Relaxed structures: Cmmm Nb5B6(010) on P-6m2 WC(10-10)

4 cells of Nb5B6(010) on 5 of WC(10-10), with [100] along [1-21-6]; the film is strained by +1.3% and −2.4% in the plane and +0.4% along its normal. The learned potential PET-MAD placed the film on the substrate, for up to three pairs of terminations. DFT then relaxed up to 6 Å on each side of the interface, with the rest of the substrate held and the rest of the film rigid, and the same atoms of each slab alone.

The interface (48 B, 25 C, 40 Nb and 25 W atoms), relaxed in r2SCAN+rVV10:
138
Lattice="-5.6658 2.9049 0 -2.8329 -5.8098 0 0 0 48" pbc="T T F"
W -5.668 -2.905 7.147
W -2.835 -2.905 7.147
W -5.668 0 7.147
W -2.835 0 7.147
W -0.002 0 7.147
C -4.253 -4.358 7.873
C -7.086 -1.453 7.873
C -4.253 -1.453 7.873
C -1.42 -1.453 7.873
C -4.253 1.452 7.873
W -2.834 -4.357 9.578
W -5.667 -1.452 9.578
W -2.834 -1.452 9.578
W -5.667 1.452 9.578
W -2.834 1.452 9.578
C -7.087 -2.905 10.434
C -4.254 -2.905 10.434
C -1.421 -2.905 10.434
C -4.254 0 10.434
C -1.421 0 10.434
W -5.666 -2.905 12.108
W -2.833 -2.905 12.108
W -5.666 0 12.108
W -2.833 0 12.108
W 0 0 12.108
C -4.249 -4.357 12.946
C -7.082 -1.452 12.946
C -4.249 -1.452 12.946
C -1.416 -1.452 12.946
C -4.249 1.452 12.946
W -2.834 -4.36 14.624
W -5.665 -1.452 14.626
W -2.831 -1.45 14.624
W -2.834 1.446 14.626
W -5.663 1.458 14.626
C -7.077 -2.892 15.461
C -4.267 -2.911 15.459
C -7.064 0.006 15.46
C -4.254 -0.013 15.462
C -1.416 0 15.481
W -2.833 -2.905 17.085
W -5.68 -2.909 17.162
W -5.65 0.005 17.161
W -2.834 0.012 17.158
W -5.662 2.892 17.158
C -4.249 1.452 17.779
C -4.166 -4.387 17.992
C -4.276 -1.54 17.985
C -7.05 -1.363 17.988
C -1.499 -1.422 17.996
Nb -2.803 -2.905 19.741
Nb -5.648 -1.457 19.782
Nb -1.4 -0.003 19.802
Nb -4.222 1.456 19.808
B -4.939 -3.604 20.72
B -7.789 -2.185 20.724
B -3.498 -0.721 20.724
B -6.341 0.7 20.718
B -3.518 -4.356 21.629
B -6.357 -2.889 21.632
B -2.101 -1.455 21.63
B -4.926 -0.017 21.627
Nb -4.223 -2.181 22.414
Nb -7.06 -0.725 22.414
Nb -2.8 0.733 22.412
Nb -5.65 2.171 22.413
Nb -3.519 -4.356 24.267
Nb -6.351 -2.902 24.264
Nb -2.099 -1.453 24.267
Nb -4.932 -0.002 24.264
B -4.226 -2.179 25.001
B -7.058 -0.726 25.001
B -2.809 0.726 25.001
B -5.642 2.178 25.001
B -2.809 -2.904 25.966
B -5.642 -1.451 25.966
B -1.392 0.001 25.966
B -4.225 1.454 25.966
Nb -4.933 -3.63 26.869
Nb -7.766 -2.177 26.869
Nb -3.517 -0.725 26.869
Nb -6.35 0.728 26.869
B -2.809 -2.904 27.774
B -5.642 -1.452 27.774
B -1.393 0.001 27.774
B -4.226 1.453 27.774
B -4.226 -2.178 28.739
B -7.059 -0.726 28.739
B -2.81 0.727 28.739
B -5.643 2.179 28.739
Nb -3.518 -4.357 29.483
Nb -6.351 -2.904 29.483
Nb -2.102 -1.452 29.483
Nb -4.935 0 29.483
Nb -4.227 -2.178 31.309
Nb -7.059 -0.726 31.309
Nb -2.81 0.727 31.309
Nb -5.643 2.179 31.309
B -3.518 -4.357 32.065
B -6.351 -2.905 32.065
B -2.102 -1.452 32.065
B -4.934 0 32.065
B -4.935 -3.631 33.103
B -7.767 -2.178 33.103
B -3.518 -0.726 33.103
B -6.351 0.727 33.103
Nb -2.81 -2.905 33.858
Nb -5.643 -1.452 33.858
Nb -1.393 0 33.858
Nb -4.226 1.453 33.858
Nb -4.934 -3.631 35.684
Nb -7.767 -2.178 35.684
Nb -3.518 -0.726 35.684
Nb -6.351 0.726 35.684
B -2.811 -2.904 36.425
B -5.644 -1.452 36.425
B -1.394 0.001 36.425
B -4.227 1.453 36.425
B -4.229 -2.178 37.382
B -7.062 -0.725 37.382
B -2.813 0.727 37.382
B -5.645 2.18 37.382
Nb -3.52 -4.356 38.281
Nb -6.353 -2.903 38.281
Nb -2.103 -1.451 38.281
Nb -4.936 0.002 38.281
B -4.229 -2.179 39.185
B -7.062 -0.727 39.185
B -2.813 0.726 39.185
B -5.646 2.178 39.185
B -2.812 -2.907 40.135
B -5.645 -1.454 40.135
B -1.396 -0.002 40.135
B -4.229 1.45 40.135
Nb -4.936 -3.632 40.842
Nb -7.769 -2.179 40.842
Nb -3.52 -0.727 40.842
Nb -6.353 0.725 40.842

The strained slab of Cmmm Nb5B6(010) alone (48 B and 40 Nb atoms), relaxed in r2SCAN+rVV10:
88
Lattice="-5.6658 2.9049 0 -2.8329 -5.8098 0 0 0 34.56" pbc="T T F"
Nb -2.803 -2.904 6.79
Nb -5.636 -1.451 6.79
Nb -1.386 0.001 6.79
Nb -4.219 1.454 6.79
B -4.927 -3.63 7.553
B -7.76 -2.178 7.553
B -3.511 -0.725 7.553
B -6.344 0.727 7.553
B -3.511 -4.356 8.506
B -6.343 -2.904 8.506
B -2.094 -1.451 8.506
B -4.927 0.001 8.506
Nb -4.219 -2.178 9.299
Nb -7.052 -0.725 9.299
Nb -2.802 0.727 9.299
Nb -5.635 2.18 9.299
Nb -3.511 -4.356 11.16
Nb -6.343 -2.904 11.16
Nb -2.094 -1.451 11.16
Nb -4.927 0.001 11.16
B -4.219 -2.178 11.89
B -7.052 -0.726 11.89
B -2.803 0.727 11.89
B -5.636 2.179 11.89
B -2.802 -2.903 12.854
B -5.635 -1.451 12.854
B -1.386 0.002 12.854
B -4.219 1.454 12.854
Nb -4.927 -3.629 13.758
Nb -7.76 -2.176 13.758
Nb -3.51 -0.724 13.758
Nb -6.343 0.728 13.758
B -2.803 -2.903 14.662
B -5.636 -1.451 14.662
B -1.387 0.002 14.662
B -4.219 1.454 14.662
B -4.22 -2.178 15.627
B -7.053 -0.725 15.627
B -2.803 0.727 15.627
B -5.636 2.18 15.627
Nb -3.512 -4.356 16.371
Nb -6.345 -2.904 16.371
Nb -2.095 -1.451 16.371
Nb -4.928 0.001 16.371
Nb -4.22 -2.178 18.198
Nb -7.053 -0.725 18.198
Nb -2.804 0.727 18.198
Nb -5.637 2.18 18.198
B -3.511 -4.357 18.954
B -6.344 -2.904 18.954
B -2.095 -1.452 18.954
B -4.928 0.001 18.954
B -4.928 -3.63 19.991
B -7.761 -2.178 19.991
B -3.512 -0.725 19.991
B -6.345 0.727 19.991
Nb -2.803 -2.904 20.746
Nb -5.636 -1.452 20.746
Nb -1.387 0.001 20.746
Nb -4.219 1.453 20.746
Nb -4.928 -3.63 22.573
Nb -7.761 -2.178 22.573
Nb -3.511 -0.725 22.573
Nb -6.344 0.727 22.573
B -2.804 -2.904 23.314
B -5.637 -1.451 23.314
B -1.388 0.001 23.314
B -4.221 1.454 23.314
B -4.222 -2.177 24.27
B -7.055 -0.724 24.27
B -2.806 0.728 24.27
B -5.639 2.18 24.27
Nb -3.513 -4.355 25.17
Nb -6.346 -2.903 25.17
Nb -2.097 -1.45 25.17
Nb -4.93 0.002 25.17
B -4.222 -2.178 26.073
B -7.055 -0.726 26.073
B -2.806 0.727 26.073
B -5.639 2.179 26.073
B -2.806 -2.906 27.024
B -5.638 -1.454 27.024
B -1.389 -0.001 27.024
B -4.222 1.451 27.024
Nb -4.93 -3.631 27.73
Nb -7.763 -2.179 27.73
Nb -3.513 -0.726 27.73
Nb -6.346 0.726 27.73

The interface (48 B, 25 C, 40 Nb and 25 W atoms), relaxed in r2SCAN+rVV10:
138
Lattice="-5.6658 2.9049 0 -2.8329 -5.8098 0 0 0 48" pbc="T T F"
W -5.668 -2.905 7.15
W -2.835 -2.905 7.15
W -5.668 0 7.15
W -2.835 0 7.15
W -0.002 0 7.15
C -4.253 -4.358 7.876
C -7.086 -1.453 7.876
C -4.253 -1.453 7.876
C -1.42 -1.453 7.876
C -4.253 1.452 7.876
W -2.834 -4.357 9.581
W -5.667 -1.452 9.581
W -2.834 -1.452 9.581
W -5.667 1.452 9.581
W -2.834 1.452 9.581
C -7.087 -2.905 10.437
C -4.254 -2.905 10.437
C -1.421 -2.905 10.437
C -4.254 0 10.437
C -1.421 0 10.437
W -5.666 -2.905 12.111
W -2.833 -2.905 12.111
W -5.666 0 12.111
W -2.833 0 12.111
W 0 0 12.111
C -4.249 -4.357 12.95
C -7.082 -1.452 12.95
C -4.249 -1.452 12.95
C -1.416 -1.452 12.95
C -4.249 1.452 12.95
W -5.665 -4.355 14.626
W -2.831 -4.352 14.628
W -5.667 -1.457 14.628
W -2.833 -1.454 14.626
W -5.666 1.453 14.628
C -7.089 -2.918 15.464
C -4.249 -2.905 15.483
C -1.41 -2.891 15.464
C -4.269 -0.007 15.463
C -1.396 0.008 15.463
W -2.833 0 17.084
W -8.482 -2.899 17.17
W -5.671 -2.889 17.152
W -2.827 -2.92 17.155
W -5.682 -0.002 17.171
C -7.081 -1.452 17.786
C -4.344 -4.318 18.005
C -4.158 -1.487 18.001
C -1.394 -1.356 17.985
C -4.27 1.359 17.987
Nb -2.823 0.024 19.748
Nb -4.241 -2.892 19.797
Nb -7.079 -1.432 19.827
Nb -5.657 1.465 19.788
B -3.533 -5.09 20.721
B -6.345 -3.596 20.717
B -2.14 -2.174 20.718
B -4.952 -0.686 20.72
B -4.95 -4.345 21.578
B -7.78 -2.902 21.573
B -3.535 -1.428 21.575
B -6.371 0.033 21.574
Nb -2.833 -3.622 22.506
Nb -5.653 -2.151 22.505
Nb -1.411 -0.71 22.509
Nb -4.242 0.746 22.508
B -4.952 -4.342 23.411
B -7.779 -2.89 23.413
B -3.534 -1.432 23.411
B -6.372 0.022 23.413
B -3.535 -5.066 24.377
B -6.366 -3.613 24.373
B -2.119 -2.16 24.373
B -4.95 -0.707 24.377
Nb -4.243 -2.887 25.126
Nb -7.076 -1.434 25.126
Nb -2.826 0.018 25.126
Nb -5.659 1.471 25.126
Nb -3.535 -5.065 26.952
Nb -6.368 -3.613 26.952
Nb -2.118 -2.16 26.952
Nb -4.951 -0.708 26.952
B -4.242 -2.887 27.708
B -7.075 -1.435 27.708
B -2.826 0.018 27.708
B -5.659 1.47 27.708
B -2.826 -3.613 28.746
B -5.659 -2.16 28.746
B -1.41 -0.708 28.746
B -4.243 0.745 28.746
Nb -4.95 -4.339 29.501
Nb -7.783 -2.887 29.501
Nb -3.534 -1.434 29.501
Nb -6.367 0.018 29.501
Nb -2.826 -3.613 31.327
Nb -5.659 -2.16 31.327
Nb -1.41 -0.708 31.327
Nb -4.242 0.744 31.327
B -4.95 -4.34 32.073
B -7.783 -2.887 32.073
B -3.534 -1.435 32.073
B -6.366 0.018 32.073
B -3.533 -5.065 33.037
B -6.366 -3.612 33.037
B -2.117 -2.16 33.037
B -4.95 -0.707 33.037
Nb -4.241 -2.886 33.941
Nb -7.074 -1.433 33.941
Nb -2.825 0.019 33.941
Nb -5.658 1.472 33.941
B -3.534 -5.065 34.845
B -6.367 -3.612 34.845
B -2.118 -2.16 34.845
B -4.95 -0.707 34.845
B -4.951 -4.339 35.81
B -7.784 -2.887 35.81
B -3.534 -1.434 35.81
B -6.367 0.018 35.81
Nb -2.826 -3.612 36.547
Nb -5.659 -2.159 36.547
Nb -1.41 -0.707 36.547
Nb -4.243 0.746 36.547
Nb -4.95 -4.341 38.37
Nb -7.783 -2.888 38.37
Nb -3.533 -1.436 38.37
Nb -6.366 0.017 38.37
B -2.826 -3.614 39.131
B -5.659 -2.162 39.131
B -1.41 -0.709 39.131
B -4.243 0.743 39.131
B -4.243 -2.889 40.125
B -7.076 -1.437 40.125
B -2.827 0.016 40.125
B -5.66 1.468 40.125
Nb -3.535 -5.066 40.869
Nb -6.368 -3.613 40.869
Nb -2.119 -2.161 40.869
Nb -4.952 -0.708 40.869

The strained slab of Cmmm Nb5B6(010) alone (48 B and 40 Nb atoms), relaxed in r2SCAN+rVV10:
88
Lattice="-5.6658 2.9049 0 -2.8329 -5.8098 0 0 0 34.56" pbc="T T F"
Nb -4.24 -2.885 6.819
Nb -7.072 -1.433 6.819
Nb -2.823 0.02 6.819
Nb -5.656 1.472 6.819
B -3.531 -5.064 7.514
B -6.364 -3.611 7.514
B -2.115 -2.159 7.514
B -4.948 -0.707 7.514
B -4.948 -4.338 8.434
B -7.781 -2.885 8.434
B -3.531 -1.433 8.434
B -6.364 0.02 8.434
Nb -2.823 -3.611 9.377
Nb -5.656 -2.159 9.377
Nb -1.407 -0.706 9.377
Nb -4.24 0.746 9.377
B -4.948 -4.338 10.277
B -7.781 -2.885 10.277
B -3.531 -1.433 10.277
B -6.364 0.02 10.277
B -3.531 -5.064 11.236
B -6.364 -3.611 11.236
B -2.115 -2.159 11.236
B -4.948 -0.707 11.236
Nb -4.24 -2.885 11.987
Nb -7.072 -1.433 11.987
Nb -2.823 0.02 11.987
Nb -5.656 1.472 11.987
Nb -3.531 -5.064 13.814
Nb -6.364 -3.611 13.814
Nb -2.115 -2.159 13.814
Nb -4.948 -0.707 13.814
B -4.239 -2.886 14.57
B -7.072 -1.433 14.57
B -2.823 0.019 14.57
B -5.656 1.472 14.57
B -2.823 -3.611 15.607
B -5.656 -2.159 15.607
B -1.407 -0.706 15.607
B -4.239 0.746 15.607
Nb -4.947 -4.338 16.362
Nb -7.78 -2.885 16.362
Nb -3.531 -1.433 16.362
Nb -6.364 0.019 16.362
Nb -2.823 -3.612 18.189
Nb -5.656 -2.159 18.189
Nb -1.406 -0.707 18.189
Nb -4.239 0.746 18.189
B -4.947 -4.338 18.934
B -7.78 -2.886 18.934
B -3.53 -1.434 18.934
B -6.363 0.019 18.934
B -3.53 -5.063 19.898
B -6.363 -3.611 19.898
B -2.114 -2.158 19.898
B -4.947 -0.706 19.898
Nb -4.238 -2.884 20.802
Nb -7.071 -1.432 20.802
Nb -2.822 0.021 20.802
Nb -5.655 1.473 20.802
B -3.531 -5.063 21.707
B -6.364 -3.611 21.707
B -2.114 -2.159 21.707
B -4.947 -0.706 21.707
B -4.948 -4.338 22.671
B -7.781 -2.885 22.671
B -3.531 -1.433 22.671
B -6.364 0.02 22.671
Nb -2.823 -3.61 23.408
Nb -5.656 -2.158 23.408
Nb -1.407 -0.706 23.408
Nb -4.239 0.747 23.408
Nb -4.947 -4.339 25.231
Nb -7.779 -2.887 25.231
Nb -3.53 -1.434 25.231
Nb -6.363 0.018 25.231
B -2.823 -3.613 25.993
B -5.656 -2.16 25.993
B -1.407 -0.708 25.993
B -4.24 0.745 25.993
B -4.24 -2.888 26.986
B -7.073 -1.435 26.986
B -2.824 0.017 26.986
B -5.657 1.469 26.986
Nb -3.532 -5.064 27.73
Nb -6.365 -3.612 27.73
Nb -2.116 -2.16 27.73
Nb -4.948 -0.707 27.73
